Relaxed structures: Fddd Ag2SeO4(001) on P63/mmc WSe2(0001)

1 cell of Ag2SeO4(001) on 3 of WSe2(0001), with [1-10] along [1-100]; the film is strained by −4.1% and −4.7% in the plane and +4.7% along its normal. The learned potential PET-MAD placed the film on the substrate, for up to three pairs of terminations. DFT then relaxed up to 6 Å on each side of the interface, with the rest of the substrate held and the rest of the film rigid, and the same atoms of each slab alone.

The interface (14 Ag, 28 O, 31 Se and 12 W atoms), relaxed in r2SCAN+rVV10:
85
Lattice="0 5.7146 0 -4.949 -2.8573 0 0 0 61.44" pbc="T T F"
Se -4.942 0.946 6.624
Se -1.643 0.946 6.624
Se -3.293 3.803 6.624
W -4.945 -0.959 8.288
W -3.296 1.898 8.288
W -1.646 4.755 8.288
Se -4.945 0.945 9.948
Se -1.646 0.945 9.948
Se -3.295 3.802 9.948
Se -1.65 -0.952 13.264
Se -3.299 1.905 13.264
Se 0 1.905 13.264
W -3.299 -1.905 14.931
W -1.65 0.952 14.931
W 0 3.81 14.931
Se -1.65 -0.952 16.597
Se -3.299 1.905 16.597
Se 0 1.905 16.597
Se -3.299 -1.905 19.806
Se -1.65 0.952 19.806
Se 0 3.81 19.806
W -1.65 -0.952 21.472
W -3.299 1.905 21.472
W 0 1.905 21.472
Se -3.299 -1.905 23.138
Se -1.65 0.952 23.138
Se 0 3.81 23.138
Se -3.293 0.003 26.422
Se -4.939 2.853 26.422
Se -1.643 2.856 26.424
W -4.939 -0.958 28.084
W -1.644 -0.948 28.085
W -3.293 1.904 28.094
Se -1.628 2.864 29.733
Se -3.3 -0.003 29.753
Se -4.948 2.852 29.761
O -1.988 1.264 32.374
O -3.082 3.72 32.36
Se -2.522 2.503 33.319
Ag -4.158 -0.353 33.384
Ag -0.86 -0.349 33.383
O -3.74 1.921 34.299
O -1.288 3.101 34.269
O -3.773 -0.851 35.781
O -1.282 0.178 35.775
Se -2.526 -0.334 36.747
Ag -4.164 2.54 36.707
Ag -0.894 2.508 36.696
O -2.951 0.926 37.724
O -2.097 4.119 37.722
O -0.476 2.354 39.154
O -4.57 2.691 39.157
Ag -3.369 1.02 40.137
Se -0.049 1.095 40.145
Ag -1.676 4.026 40.134
O -3.752 -1.261 41.128
O -1.295 0.596 41.128
O -3.752 1.594 42.514
O -1.297 3.455 42.514
Ag -3.371 -1.84 43.507
Ag -1.678 1.168 43.507
Se -0.05 3.952 43.496
O -4.572 -0.167 44.486
O -0.476 5.212 44.487
O -2.096 1.262 45.92
O -2.95 3.783 45.917
Ag -0.894 -0.408 46.9
Ag -4.151 -0.26 46.897
Se -2.523 2.524 46.908
O -3.769 2.025 47.891
O -1.277 3.025 47.891
O -3.771 -0.831 49.277
O -1.278 0.165 49.277
Se -2.525 -0.334 50.239
Ag -0.815 2.443 50.377
Ag -4.233 2.598 50.377
O -2.92 0.946 51.212
O -2.128 4.096 51.207
O -4.822 2.616 52.849
O -0.234 2.43 52.854
Ag -3.277 1.062 53.622
Ag -1.783 3.991 53.615
Se -0.055 1.092 53.844
O -3.671 -1.551 54.785
O -1.39 0.869 54.781

The strained slab of Fddd Ag2SeO4(001) alone (14 Ag, 28 O and 7 Se atoms), relaxed in r2SCAN+rVV10:
49
Lattice="0 5.7146 0 -4.949 -2.8573 0 0 0 35.84" pbc="T T F"
O -1.957 1.297 6.663
O -3.108 3.732 6.657
Se -2.526 2.519 7.6
Ag -4.117 -0.393 7.831
Ag -0.922 -0.278 7.833
O -3.736 1.921 8.592
O -1.307 3.125 8.575
O -3.781 -0.837 10.209
O -1.274 0.191 10.206
Ag -4.125 2.527 11.05
Ag -0.932 2.546 11.039
Se -2.526 -0.322 11.169
O -2.951 0.939 12.139
O -2.098 4.132 12.137
O -0.476 2.367 13.569
O -4.571 2.703 13.572
Ag -1.677 4.038 14.549
Ag -3.369 1.033 14.552
Se -0.049 1.108 14.56
O -3.752 -1.248 15.543
O -1.295 0.608 15.543
O -3.753 1.606 16.929
O -1.297 3.467 16.929
Ag -3.371 -1.828 17.922
Ag -1.679 1.181 17.922
Se -0.051 3.964 17.912
O -4.572 -0.154 18.901
O -0.477 5.225 18.902
O -2.096 1.274 20.335
O -2.951 3.796 20.332
Ag -0.895 -0.396 21.315
Ag -4.151 -0.248 21.312
Se -2.523 2.536 21.323
O -3.77 2.037 22.306
O -1.278 3.038 22.306
O -3.772 -0.819 23.692
O -1.278 0.177 23.692
Se -2.525 -0.322 24.655
Ag -0.815 2.456 24.792
Ag -4.234 2.611 24.792
O -2.921 0.959 25.627
O -2.129 4.109 25.622
O -0.235 2.442 27.269
O -4.822 2.628 27.264
Ag -3.278 1.074 28.037
Ag -1.783 4.004 28.03
Se -0.056 1.105 28.259
O -3.671 -1.538 29.2
O -1.391 0.881 29.196
